Relaxed point defects in Na4BaGe2Si10B2O30 (P-1)

Each is one defect in a periodic cell, named by the atoms that it adds and removes. Nearby atoms may have rearranged, and its site needn't be the most stable one. Unless it was free, the lattice is the bulk crystal's, which may come from another functional.

One O vacancy (B4Ba2Ge4Na8O59Si20), relaxed in r2SCAN:
97
Lattice="-0.6105 4.8817 8.3774 6.7989 -4.8276 8.3958 20.4489 0.0158 16.7506" pbc="T T T"
Si 1.131 1.281 4.826
Na 3.342 -0.84 5.997
O 4.781 0.945 6.332
O 1.773 1.674 6.288
Si 5.212 1.538 7.769
O 8.295 -0.316 7.923
O 4.916 0.38 8.873
O 2.133 2.079 8.874
O 6.425 -1.847 8.967
Si 8.037 -1.484 9.036
Si 4.924 -1.24 9.02
Ge 3.123 3.576 9.342
O 1.464 4.181 10.197
O 8.487 -0.828 10.449
O 11.544 -1.603 10.459
Na 10.009 0.88 10.738
Na 10.069 -3.386 10.786
O 3.764 2.897 10.888
B 8.04 -1.151 11.804
Si 12.206 -1.229 11.901
O 6.612 -1.095 11.86
O 7.905 2.128 11.879
Si 4.708 3.73 11.906
O 8.513 -2.505 12.153
O 11.667 0.27 12.277
O 11.452 -4.6 12.44
O 4.496 0.31 12.426
O 8.644 -0.199 12.762
O 11.606 -2.265 12.977
Si 8.036 1.227 13.249
O 4.815 2.793 13.246
O 13.484 -3.707 13.322
B 12.061 -3.609 13.362
Si 12.127 1.19 13.562
Si 4.98 1.242 13.685
O 13.726 0.978 13.862
O 6.57 0.974 13.965
Na 10.086 -1.304 14.336
O 8.99 1.993 14.26
O 11.407 0.675 14.873
Ge 9.61 1.138 15.938
O 16.051 -0.425 15.971
Si 15.115 -3.527 16.172
O 13.606 -2.897 16.24
O 10.515 2.802 16.262
O 11.248 -1.919 16.518
O 18.389 -1.929 16.477
Ba 13.274 0.066 16.728
Ba 20.356 0.089 16.837
O 15.333 1.971 16.967
O 8.112 1.991 17.129
O 13.002 3.003 17.207
O 16.059 -2.86 17.267
Si 11.456 3.536 17.308
Ge 16.875 -1.186 17.472
O 17.714 0.492 17.528
O 10.695 0.325 17.72
O 15.327 -0.654 18.555
O 17.673 -1.761 19.08
Na 16.615 1.443 19.232
O 12.961 -0.869 19.585
O 20.137 -0.906 19.56
Si 14.555 -1.14 19.867
Si 21.731 -1.137 19.893
B 14.57 3.651 20.142
Si 18.621 -1.106 20.197
O 13.155 3.72 20.198
O 21.982 -2.667 20.35
O 15.037 2.314 20.542
O 18.025 0.288 20.765
O 15.008 -0.219 21.147
O 15.196 4.641 21.057
O 22.152 -0.186 21.164
O 18.123 2.601 21.363
O 18.701 -2.097 21.494
Si 14.434 1.252 21.587
Si 22.025 -3.67 21.653
O 20.025 1.195 21.695
B 18.603 1.258 21.726
Na 16.525 3.466 22.663
O 22.972 -3.012 22.768
Na 16.667 -0.802 22.782
O 15.096 1.596 23.043
O 18.124 0.958 23.08
O 25.277 -4.08 23.386
Ge 23.667 -3.58 24.42
Si 21.648 1.377 24.539
Si 18.513 1.561 24.53
O 24.446 -1.887 24.661
O 21.716 -0.242 24.674
O 20.123 1.94 24.651
O 18.207 0.341 25.573
Si 21.405 -1.47 25.715
O 21.828 -0.901 27.168
O 24.793 -1.458 27.283
Na 23.313 0.802 27.526
Si 25.505 -1.147 28.726
